Relaxed structures: Li4RaSb2

Biaxial strain was applied to Li4RaSb2 in the (0001) plane. Positive strain is tensile. Indices refer to the conventional cell of the ordered crystal (R-3m). The atoms and the rest of the lattice relaxed, so that the only stress is the imposed one.

Li4RaSb2 (R-3m), relaxed in PBEsol (our DFT code):
{"group": "R-3m", "cell": {"a": 4.759, "c": 26.594}, "sites": [["Li", "6c", 0, 0, 0.1374], ["Li", "6c", 0, 0, 0.437], ["Ra", "3a", 0, 0, 0], ["Sb", "6c", 0, 0, 0.2427]]}

Li4RaSb2 (R-3m), relaxed in r2SCAN (our DFT code):
{"group": "R-3m", "cell": {"a": 4.81, "c": 27.037}, "sites": [["Li", "6c", 0, 0, 0.1375], ["Li", "6c", 0, 0, 0.4358], ["Ra", "3a", 0, 0, 0], ["Sb", "6c", 0, 0, 0.2421]]}

Li4RaSb2 (R-3m), relaxed in revTPSS (VASP):
{"group": "R-3m", "cell": {"a": 4.805, "c": 26.861}, "sites": [["Li", "6c", 0, 0, 0.1374], ["Li", "6c", 0, 0, 0.4368], ["Ra", "3a", 0, 0, 0], ["Sb", "6c", 0, 0, 0.2425]]}

Li4RaSb2 (R-3m), relaxed in HSEsol (our DFT code):
{"group": "R-3m", "cell": {"a": 4.757, "c": 26.638}, "sites": [["Li", "6c", 0, 0, 0.1373], ["Li", "6c", 0, 0, 0.4364], ["Ra", "3a", 0, 0, 0], ["Sb", "6c", 0, 0, 0.2424]]}

Li4RaSb2 (R-3m), -1% biaxial strain in the (0001) plane, relaxed in HSE06 (our DFT code):
{"group": "R-3m", "cell": {"a": 4.741, "c": 26.967}, "sites": [["Li", "6c", 0, 0, 0.1373], ["Li", "6c", 0, 0, 0.4369], ["Ra", "3a", 0, 0, 0], ["Sb", "6c", 0, 0, 0.2419]]}

Li4RaSb2 (R-3m), -1% biaxial strain in the (0001) plane, relaxed in PBEsol (our DFT code):
{"group": "R-3m", "cell": {"a": 4.711, "c": 26.677}, "sites": [["Li", "6c", 0, 0, 0.1374], ["Li", "6c", 0, 0, 0.4373], ["Ra", "3a", 0, 0, 0], ["Sb", "6c", 0, 0, 0.2425]]}

Li4RaSb2 (R-3m), -1% biaxial strain in the (0001) plane, relaxed in r2SCAN (our DFT code):
{"group": "R-3m", "cell": {"a": 4.763, "c": 27.107}, "sites": [["Li", "6c", 0, 0, 0.1374], ["Li", "6c", 0, 0, 0.4361], ["Ra", "3a", 0, 0, 0], ["Sb", "6c", 0, 0, 0.2419]]}

Li4RaSb2 (R-3m), -1% biaxial strain in the (0001) plane, relaxed in revTPSS (VASP):
{"group": "R-3m", "cell": {"a": 4.758, "c": 26.931}, "sites": [["Li", "6c", 0, 0, 0.1374], ["Li", "6c", 0, 0, 0.4372], ["Ra", "3a", 0, 0, 0], ["Sb", "6c", 0, 0, 0.2423]]}

Li4RaSb2 (R-3m), -1% biaxial strain in the (0001) plane, relaxed in HSEsol (our DFT code):
{"group": "R-3m", "cell": {"a": 4.71, "c": 26.709}, "sites": [["Li", "6c", 0, 0, 0.1372], ["Li", "6c", 0, 0, 0.4369], ["Ra", "3a", 0, 0, 0], ["Sb", "6c", 0, 0, 0.2422]]}

Li4RaSb2 (R-3m), -0.5% biaxial strain in the (0001) plane, relaxed in HSE06 (our DFT code):
{"group": "R-3m", "cell": {"a": 4.765, "c": 26.933}, "sites": [["Li", "6c", 0, 0, 0.1373], ["Li", "6c", 0, 0, 0.4367], ["Ra", "3a", 0, 0, 0], ["Sb", "6c", 0, 0, 0.242]]}

Li4RaSb2 (R-3m), -0.5% biaxial strain in the (0001) plane, relaxed in PBEsol (our DFT code):
{"group": "R-3m", "cell": {"a": 4.735, "c": 26.637}, "sites": [["Li", "6c", 0, 0, 0.1374], ["Li", "6c", 0, 0, 0.4372], ["Ra", "3a", 0, 0, 0], ["Sb", "6c", 0, 0, 0.2426]]}

Li4RaSb2 (R-3m), -0.5% biaxial strain in the (0001) plane, relaxed in r2SCAN (our DFT code):
{"group": "R-3m", "cell": {"a": 4.787, "c": 27.073}, "sites": [["Li", "6c", 0, 0, 0.1375], ["Li", "6c", 0, 0, 0.436], ["Ra", "3a", 0, 0, 0], ["Sb", "6c", 0, 0, 0.242]]}

Li4RaSb2 (R-3m), -0.5% biaxial strain in the (0001) plane, relaxed in revTPSS (VASP):
{"group": "R-3m", "cell": {"a": 4.782, "c": 26.895}, "sites": [["Li", "6c", 0, 0, 0.1374], ["Li", "6c", 0, 0, 0.437], ["Ra", "3a", 0, 0, 0], ["Sb", "6c", 0, 0, 0.2424]]}

Li4RaSb2 (R-3m), -0.5% biaxial strain in the (0001) plane, relaxed in HSEsol (our DFT code):
{"group": "R-3m", "cell": {"a": 4.734, "c": 26.674}, "sites": [["Li", "6c", 0, 0, 0.1372], ["Li", "6c", 0, 0, 0.4366], ["Ra", "3a", 0, 0, 0], ["Sb", "6c", 0, 0, 0.2423]]}

Li4RaSb2 (R-3m), +0.5% biaxial strain in the (0001) plane, relaxed in HSE06 (our DFT code):
{"group": "R-3m", "cell": {"a": 4.813, "c": 26.865}, "sites": [["Li", "6c", 0, 0, 0.1374], ["Li", "6c", 0, 0, 0.4363], ["Ra", "3a", 0, 0, 0], ["Sb", "6c", 0, 0, 0.2422]]}

Li4RaSb2 (R-3m), +0.5% biaxial strain in the (0001) plane, relaxed in PBEsol (our DFT code):
{"group": "R-3m", "cell": {"a": 4.782, "c": 26.555}, "sites": [["Li", "6c", 0, 0, 0.1374], ["Li", "6c", 0, 0, 0.4368], ["Ra", "3a", 0, 0, 0], ["Sb", "6c", 0, 0, 0.2429]]}

Li4RaSb2 (R-3m), +0.5% biaxial strain in the (0001) plane, relaxed in r2SCAN (our DFT code):
{"group": "R-3m", "cell": {"a": 4.835, "c": 27.007}, "sites": [["Li", "6c", 0, 0, 0.1376], ["Li", "6c", 0, 0, 0.4356], ["Ra", "3a", 0, 0, 0], ["Sb", "6c", 0, 0, 0.2423]]}

Li4RaSb2 (R-3m), +0.5% biaxial strain in the (0001) plane, relaxed in revTPSS (VASP):
{"group": "R-3m", "cell": {"a": 4.83, "c": 26.824}, "sites": [["Li", "6c", 0, 0, 0.1375], ["Li", "6c", 0, 0, 0.4365], ["Ra", "3a", 0, 0, 0], ["Sb", "6c", 0, 0, 0.2427]]}

Li4RaSb2 (R-3m), +0.5% biaxial strain in the (0001) plane, relaxed in HSEsol (our DFT code):
{"group": "R-3m", "cell": {"a": 4.781, "c": 26.601}, "sites": [["Li", "6c", 0, 0, 0.1373], ["Li", "6c", 0, 0, 0.4362], ["Ra", "3a", 0, 0, 0], ["Sb", "6c", 0, 0, 0.2426]]}

Li4RaSb2 (R-3m), +1% biaxial strain in the (0001) plane, relaxed in HSE06 (our DFT code):
{"group": "R-3m", "cell": {"a": 4.837, "c": 26.831}, "sites": [["Li", "6c", 0, 0, 0.1375], ["Li", "6c", 0, 0, 0.4361], ["Ra", "3a", 0, 0, 0], ["Sb", "6c", 0, 0, 0.2424]]}

Li4RaSb2 (R-3m), +1% biaxial strain in the (0001) plane, relaxed in PBEsol (our DFT code):
{"group": "R-3m", "cell": {"a": 4.806, "c": 26.515}, "sites": [["Li", "6c", 0, 0, 0.1374], ["Li", "6c", 0, 0, 0.4367], ["Ra", "3a", 0, 0, 0], ["Sb", "6c", 0, 0, 0.243]]}

Li4RaSb2 (R-3m), +1% biaxial strain in the (0001) plane, relaxed in r2SCAN (our DFT code):
{"group": "R-3m", "cell": {"a": 4.859, "c": 26.972}, "sites": [["Li", "6c", 0, 0, 0.1377], ["Li", "6c", 0, 0, 0.4354], ["Ra", "3a", 0, 0, 0], ["Sb", "6c", 0, 0, 0.2424]]}

Li4RaSb2 (R-3m), +1% biaxial strain in the (0001) plane, relaxed in revTPSS (VASP):
{"group": "R-3m", "cell": {"a": 4.854, "c": 26.788}, "sites": [["Li", "6c", 0, 0, 0.1375], ["Li", "6c", 0, 0, 0.4363], ["Ra", "3a", 0, 0, 0], ["Sb", "6c", 0, 0, 0.2428]]}

Li4RaSb2 (R-3m), +1% biaxial strain in the (0001) plane, relaxed in HSEsol (our DFT code):
{"group": "R-3m", "cell": {"a": 4.805, "c": 26.566}, "sites": [["Li", "6c", 0, 0, 0.1374], ["Li", "6c", 0, 0, 0.436], ["Ra", "3a", 0, 0, 0], ["Sb", "6c", 0, 0, 0.2427]]}

Li4RaSb2 (R-3m), +1% biaxial strain in the (0001) plane, other dimensions held, relaxed in HSE06 (our DFT code):
{"group": "R-3m", "cell": {"a": 4.837, "c": 26.898}, "sites": [["Li", "6c", 0, 0, 0.1375], ["Li", "6c", 0, 0, 0.436], ["Ra", "3a", 0, 0, 0], ["Sb", "6c", 0, 0, 0.2423]]}

Li4RaSb2 (R-3m), +1% biaxial strain in the (0001) plane, other dimensions held, relaxed in PBEsol (our DFT code):
{"group": "R-3m", "cell": {"a": 4.806, "c": 26.595}, "sites": [["Li", "6c", 0, 0, 0.1374], ["Li", "6c", 0, 0, 0.4366], ["Ra", "3a", 0, 0, 0], ["Sb", "6c", 0, 0, 0.243]]}

Li4RaSb2 (R-3m), +1% biaxial strain in the (0001) plane, other dimensions held, relaxed in r2SCAN (our DFT code):
{"group": "R-3m", "cell": {"a": 4.859, "c": 27.041}, "sites": [["Li", "6c", 0, 0, 0.1376], ["Li", "6c", 0, 0, 0.4353], ["Ra", "3a", 0, 0, 0], ["Sb", "6c", 0, 0, 0.2424]]}

Li4RaSb2 (R-3m), +1% biaxial strain in the (0001) plane, other dimensions held, relaxed in revTPSS (VASP):
{"group": "R-3m", "cell": {"a": 4.854, "c": 26.864}, "sites": [["Li", "6c", 0, 0, 0.1375], ["Li", "6c", 0, 0, 0.4362], ["Ra", "3a", 0, 0, 0], ["Sb", "6c", 0, 0, 0.2428]]}

Li4RaSb2 (R-3m), +1% biaxial strain in the (0001) plane, other dimensions held, relaxed in HSEsol (our DFT code):
{"group": "R-3m", "cell": {"a": 4.805, "c": 26.635}, "sites": [["Li", "6c", 0, 0, 0.1374], ["Li", "6c", 0, 0, 0.4359], ["Ra", "3a", 0, 0, 0], ["Sb", "6c", 0, 0, 0.2427]]}
